Relaxed structures from a DFT study of the etch step (*O)3SiF + NH3(g) → (*O)2SiF(NH2) + *OH (NH3 breaking the Si-O back bond) on α-cristobalite SiO2(101) with 4.9 single silanols per nm²

They can include metastable forms, forms that only their symmetry keeps from distorting, and reference structures, such as a clean host or a free molecule. Many lattices were held, and may come from another functional. Learned potentials proposed many of the starting structures, and made any amorphous part.

A slab (1 F, 18 H, 1 N, 63 O and 32 Si atoms), relaxed in r2SCAN+rVV10 with the first 40 atoms held:
115
Lattice="12.8567 0 0 -2.0524 12.6918 0 0 0 25" pbc="T T F"
H 7.08 2.814 6
H 3.353 5.987 6
H -0.375 9.16 6
H 8.755 12.333 6
H 1.73 0.184 6.474
H 10.859 3.357 6.474
H 7.132 6.53 6.474
H 3.405 9.703 6.474
O 5.86 1.102 7.332
O 2.133 4.275 7.332
O 11.262 7.448 7.332
O 7.535 10.621 7.332
Si 6.589 2.542 7.355
Si 2.862 5.715 7.355
Si -0.866 8.888 7.355
Si 8.264 12.061 7.355
Si 2.254 0.295 7.843
O 9.267 0.518 7.774
Si 11.383 3.467 7.843
O 5.539 3.691 7.774
Si 7.656 6.64 7.843
O 1.812 6.864 7.774
Si 3.929 9.813 7.843
O 10.941 10.037 7.774
O 0 2.816 7.898
O 9.129 5.989 7.898
O 5.402 9.162 7.898
O 1.675 12.335 7.898
Si 5.232 0.017 8.345
O 2.383 1.84 8.29
Si 1.505 3.19 8.345
O 11.512 5.013 8.29
Si 10.634 6.363 8.345
O 7.785 8.186 8.29
Si 6.907 9.536 8.345
O 4.058 11.358 8.29
O 7.806 2.577 8.414
O 4.078 5.75 8.414
O 0.351 8.923 8.414
O 9.481 12.096 8.414
Si 9.103 1.718 8.855
O 10.406 2.671 8.868
Si 5.378 4.892 8.855
O 6.679 5.848 8.863
Si 1.651 8.066 8.856
O 2.955 9.021 8.863
Si 10.783 11.238 8.856
O -0.772 12.195 8.863
O 5.288 0.651 9.829
O 1.507 3.845 9.817
O 10.638 7.02 9.818
O 6.95 10.166 9.824
O 5.185 4.311 10.349
O 8.884 1.124 10.352
O 1.451 7.51 10.359
O 10.611 10.676 10.361
H 5.259 11.898 10.884
O -0.048 2.259 11.224
Si 0.786 3.649 11.242
O 9.053 5.48 11.237
Si 9.92 6.85 11.249
Si 6.215 9.942 11.243
Si 4.539 0.506 11.251
O 5.46 8.513 11.279
O 1.754 11.759 11.282
O 5.11 11.12 11.438
O 3.455 1.695 11.453
O -0.201 4.892 11.536
O 8.955 8.109 11.55
Si 9.334 1.455 11.885
Si 5.608 4.525 11.901
Si 1.889 7.752 11.904
Si 11.04 10.955 11.902
O 9.5 3.044 12.114
O 10.781 0.82 12.198
O 7.085 3.933 12.182
O 3.353 7.136 12.173
O -0.342 10.387 12.217
O -1.737 12.535 12.218
O 5.708 6.088 12.279
O 2 9.32 12.263
O 5.645 0.719 12.399
Si 12.335 1.212 12.378
O 1.931 3.65 12.387
Si 8.625 4.381 12.357
O 11.068 6.831 12.391
Si 4.908 7.483 12.414
O 7.348 10.035 12.396
Si 1.223 10.726 12.425
Si 3.247 2.75 12.677
Si -0.452 5.975 12.718
Si 8.692 9.194 12.73
O 4.531 3.727 12.809
O 0.807 6.983 12.834
O 9.957 10.199 12.841
O 8.245 0.782 12.862
Si 6.79 0.514 13.511
O -0.25 1.894 13.833
O 8.901 5.002 13.835
O 5.125 8.154 13.876
H 4.759 10.869 13.879
O 1.501 11.412 13.874
H 0.668 1.843 14.143
O 2.89 1.95 14.051
H 9.822 4.976 14.136
O -0.804 5.206 14.111
O 8.349 8.439 14.131
H 2.445 11.442 14.147
H 3.244 1.06 14.18
H 6.039 8.209 14.19
H -0.417 4.334 14.258
H 8.781 7.597 14.315
N 4.466 11.73 14.325
F 6.573 1.623 14.621
H 4.723 11.704 15.304

A slab (1 F, 18 H, 1 N, 63 O and 32 Si atoms), relaxed in r2SCAN+rVV10 with the first 40 atoms held:
115
Lattice="12.8567 0 0 -2.0524 12.6918 0 0 0 25" pbc="T T F"
H 7.08 2.814 6
H 3.353 5.987 6
H -0.375 9.16 6
H 8.755 12.333 6
H 1.73 0.184 6.474
H 10.859 3.357 6.474
H 7.132 6.53 6.474
H 3.405 9.703 6.474
O 5.86 1.102 7.332
O 2.133 4.275 7.332
O 11.262 7.448 7.332
O 7.535 10.621 7.332
Si 6.589 2.542 7.355
Si 2.862 5.715 7.355
Si -0.866 8.888 7.355
Si 8.264 12.061 7.355
Si 2.254 0.295 7.843
O 9.267 0.518 7.774
Si 11.383 3.467 7.843
O 5.539 3.691 7.774
Si 7.656 6.64 7.843
O 1.812 6.864 7.774
Si 3.929 9.813 7.843
O 10.941 10.037 7.774
O 0 2.816 7.898
O 9.129 5.989 7.898
O 5.402 9.162 7.898
O 1.675 12.335 7.898
Si 5.232 0.017 8.345
O 2.383 1.84 8.29
Si 1.505 3.19 8.345
O 11.512 5.013 8.29
Si 10.634 6.363 8.345
O 7.785 8.186 8.29
Si 6.907 9.536 8.345
O 4.058 11.358 8.29
O 7.806 2.577 8.414
O 4.078 5.75 8.414
O 0.351 8.923 8.414
O 9.481 12.096 8.414
Si 9.103 1.717 8.858
O 10.406 2.673 8.863
Si 5.378 4.89 8.856
O 6.68 5.846 8.864
Si 1.65 8.065 8.856
O 2.956 9.027 8.877
Si 10.783 11.24 8.854
O -0.77 12.193 8.865
O 5.269 0.671 9.817
O 1.521 3.837 9.82
O 10.645 7.005 9.825
O 6.907 10.157 9.83
O 8.904 1.139 10.353
O 5.176 4.307 10.351
O 1.446 7.509 10.358
O 10.613 10.674 10.358
O -0.008 2.206 11.21
Si 0.813 3.603 11.245
O 9.103 5.418 11.247
O 5.604 8.324 11.22
H 4.181 10.685 11.209
Si 4.586 0.466 11.257
Si 9.95 6.801 11.264
Si 6.23 9.826 11.258
O 1.926 11.65 11.282
O 3.421 1.564 11.502
O -0.183 4.833 11.559
O 8.975 8.048 11.584
O 5.038 10.881 11.61
Si 9.362 1.402 11.885
Si 5.625 4.436 11.904
Si 1.92 7.7 11.898
Si 11.074 10.929 11.892
O 7.116 3.853 12.126
O 3.396 7.089 12.105
O 10.816 0.762 12.166
O 9.538 2.985 12.179
O -0.289 10.368 12.153
O -1.694 12.5 12.248
O 2.041 9.262 12.301
O 5.694 0.715 12.389
Si 12.36 1.171 12.369
O 1.964 3.593 12.386
Si 8.645 4.32 12.358
O 5.713 5.972 12.379
O 11.11 6.791 12.396
Si 4.954 7.392 12.391
O 7.383 10.005 12.377
Si 1.269 10.678 12.423
Si 3.251 2.661 12.697
Si -0.421 5.924 12.734
Si 8.725 9.166 12.735
O 4.566 3.596 12.794
O 0.855 6.919 12.835
O 10.007 10.153 12.833
O 8.3 0.694 12.868
Si 6.833 0.482 13.502
O -0.247 1.878 13.819
O 8.862 4.969 13.836
O 5.128 8.146 13.82
H 4.76 10.85 13.907
O 1.508 11.392 13.863
H 0.663 1.818 14.148
O 2.882 1.899 14.089
O -0.761 5.169 14.135
H 2.452 11.445 14.143
H 3.201 0.994 14.209
H 9.764 4.919 14.182
H 6.029 8.202 14.167
O 8.374 8.447 14.153
H -0.416 4.275 14.257
N 4.454 11.717 14.336
H 8.797 7.604 14.351
F 6.639 1.609 14.6
H 4.688 11.71 15.321

A slab (1 F, 18 H, 1 N, 63 O and 32 Si atoms), relaxed in r2SCAN+rVV10 with the first 40 atoms held:
115
Lattice="12.8567 0 0 -2.0524 12.6918 0 0 0 25" pbc="T T F"
H 7.08 2.814 6
H 3.353 5.987 6
H -0.375 9.16 6
H 8.755 12.333 6
H 1.73 0.184 6.474
H 10.859 3.357 6.474
H 7.132 6.53 6.474
H 3.405 9.703 6.474
O 5.86 1.102 7.332
O 2.133 4.275 7.332
O 11.262 7.448 7.332
O 7.535 10.621 7.332
Si 6.589 2.542 7.355
Si 2.862 5.715 7.355
Si -0.866 8.888 7.355
Si 8.264 12.061 7.355
Si 2.254 0.295 7.843
O 9.267 0.518 7.774
Si 11.383 3.467 7.843
O 5.539 3.691 7.774
Si 7.656 6.64 7.843
O 1.812 6.864 7.774
Si 3.929 9.813 7.843
O 10.941 10.037 7.774
O 0 2.816 7.898
O 9.129 5.989 7.898
O 5.402 9.162 7.898
O 1.675 12.335 7.898
Si 5.232 0.017 8.345
O 2.383 1.84 8.29
Si 1.505 3.19 8.345
O 11.512 5.013 8.29
Si 10.634 6.363 8.345
O 7.785 8.186 8.29
Si 6.907 9.536 8.345
O 4.058 11.358 8.29
O 7.806 2.577 8.414
O 4.078 5.75 8.414
O 0.351 8.923 8.414
O 9.481 12.096 8.414
Si 5.381 4.893 8.849
Si 9.103 1.717 8.854
O 10.408 2.672 8.864
O 6.683 5.846 8.864
Si 1.652 8.068 8.856
O 2.956 9.018 8.866
Si 10.778 11.24 8.851
O -0.771 12.19 8.868
O 5.255 0.654 9.828
O 1.53 3.809 9.837
O 10.67 7.019 9.817
O 6.915 10.174 9.822
O 5.199 4.301 10.342
O 8.9 1.155 10.358
O 1.451 7.519 10.365
O 10.557 10.686 10.353
O 0.013 2.157 11.228
O 9.13 5.428 11.218
O 5.648 8.336 11.213
Si 6.234 9.858 11.25
Si 4.567 0.444 11.261
Si 0.83 3.557 11.263
Si 9.981 6.806 11.254
O 1.812 11.684 11.327
O 3.433 1.59 11.494
O 5.057 10.912 11.54
O -0.17 4.781 11.584
O 8.999 8.037 11.583
Si 9.387 1.439 11.873
Si 5.678 4.462 11.879
Si 1.94 7.695 11.902
Si 11.05 10.887 11.881
O 9.611 3.019 12.141
O 7.161 3.858 12.115
O 3.426 7.098 12.089
O -0.328 10.273 12.062
O 10.813 0.737 12.155
Si 8.692 4.334 12.334
O 5.763 5.995 12.344
O -1.687 12.452 12.29
O 5.652 0.703 12.422
Si 12.361 1.124 12.375
O 1.965 3.528 12.427
O 11.145 6.778 12.382
Si 4.986 7.411 12.37
O 2.014 9.244 12.358
O 7.4 9.988 12.381
Si 1.209 10.635 12.411
H 4.855 11.016 12.504
Si 3.322 2.683 12.685
Si -0.396 5.902 12.733
Si 8.723 9.138 12.74
O 4.612 3.644 12.785
O 0.897 6.869 12.832
O 8.304 0.841 12.91
O 10.004 10.126 12.854
Si 6.835 0.584 13.496
O -0.289 1.832 13.836
O 8.908 4.979 13.816
O 5.149 8.12 13.822
O 1.407 11.263 13.904
H 1.097 12.168 14.039
O 3.14 1.884 14.109
H 9.82 4.954 14.144
O -0.759 5.167 14.144
H 6.057 8.217 14.14
H 0.582 1.725 14.234
O 8.374 8.4 14.152
N 4.711 11.709 14.155
H -0.427 4.269 14.265
H 8.752 7.527 14.308
H 3.823 11.364 14.502
F 6.533 1.714 14.575
H 5.481 11.349 14.701
H 3.825 2.059 14.763

A slab (1 F, 18 H, 1 N, 63 O and 32 Si atoms), relaxed in r2SCAN+rVV10 with the first 40 atoms held:
115
Lattice="12.8567 0 0 -2.0524 12.6918 0 0 0 25" pbc="T T F"
H 7.08 2.814 6
H 3.353 5.987 6
H -0.375 9.16 6
H 8.755 12.333 6
H 1.73 0.184 6.474
H 10.859 3.357 6.474
H 7.132 6.53 6.474
H 3.405 9.703 6.474
O 5.86 1.102 7.332
O 2.133 4.275 7.332
O 11.262 7.448 7.332
O 7.535 10.621 7.332
Si 6.589 2.542 7.355
Si 2.862 5.715 7.355
Si -0.866 8.888 7.355
Si 8.264 12.061 7.355
Si 2.254 0.294 7.843
O 9.266 0.518 7.774
Si 11.383 3.467 7.843
O 5.539 3.691 7.774
Si 7.656 6.64 7.843
O 1.812 6.864 7.774
Si 3.929 9.813 7.843
O 10.942 10.037 7.774
O 0 2.816 7.898
O 9.129 5.989 7.898
O 5.402 9.162 7.898
O 1.675 12.335 7.898
Si 5.232 0.017 8.345
O 2.383 1.84 8.29
Si 1.505 3.19 8.345
O 11.512 5.013 8.29
Si 10.634 6.363 8.345
O 7.785 8.186 8.29
Si 6.907 9.536 8.345
O 4.058 11.358 8.29
O 7.806 2.577 8.414
O 4.078 5.75 8.414
O 0.351 8.923 8.414
O 9.48 12.096 8.414
Si 9.103 1.717 8.855
O 10.407 2.671 8.869
Si 5.378 4.892 8.855
O 6.679 5.849 8.864
Si 1.651 8.066 8.856
O 2.955 9.021 8.864
Si 10.783 11.238 8.856
O -0.773 12.196 8.863
O 5.286 0.652 9.829
O 1.506 3.847 9.816
O 10.634 7.021 9.819
O 6.952 10.168 9.823
O 5.187 4.311 10.35
O 8.884 1.118 10.35
O 1.453 7.511 10.359
O 10.615 10.671 10.359
H 5.267 11.912 10.878
O -0.056 2.273 11.23
Si 0.785 3.658 11.242
O 9.048 5.492 11.247
Si 6.212 9.952 11.24
Si 4.537 0.515 11.252
Si 9.917 6.859 11.251
O 5.451 8.526 11.278
O 1.746 11.771 11.289
O 5.111 11.135 11.429
O 3.459 1.709 11.455
O -0.198 4.906 11.534
O 8.957 8.121 11.552
Si 9.335 1.457 11.881
Si 5.609 4.533 11.901
Si 1.89 7.758 11.903
Si 11.042 10.961 11.899
O 9.5 3.047 12.095
O 10.781 0.823 12.199
O 7.084 3.939 12.19
O 3.352 7.142 12.181
O -0.343 10.392 12.228
O -1.734 12.544 12.199
O 5.709 6.099 12.268
O 2.001 9.328 12.254
O 5.644 0.725 12.402
Si 12.335 1.215 12.376
O 1.928 3.658 12.389
Si 8.626 4.382 12.359
O 11.067 6.841 12.393
Si 4.908 7.491 12.412
O 7.342 10.044 12.394
Si 1.222 10.731 12.429
Si 3.248 2.763 12.679
Si -0.453 5.987 12.718
Si 8.69 9.209 12.729
O 4.529 3.742 12.811
O 0.807 6.994 12.836
O 9.953 10.215 12.84
O 8.245 0.791 12.863
Si 6.791 0.517 13.511
O -0.248 1.881 13.838
O 8.91 4.983 13.843
O 5.133 8.158 13.876
H 4.768 10.872 13.865
O 1.507 11.405 13.882
H 0.672 1.834 14.142
O 2.889 1.965 14.054
H 9.835 4.971 14.131
O -0.808 5.22 14.111
O 8.343 8.462 14.134
H 2.452 11.435 14.149
H 3.261 1.085 14.2
H 6.049 8.213 14.184
H -0.395 4.364 14.279
N 4.472 11.728 14.318
H 8.81 7.648 14.351
F 6.572 1.619 14.627
H 4.74 11.699 15.293
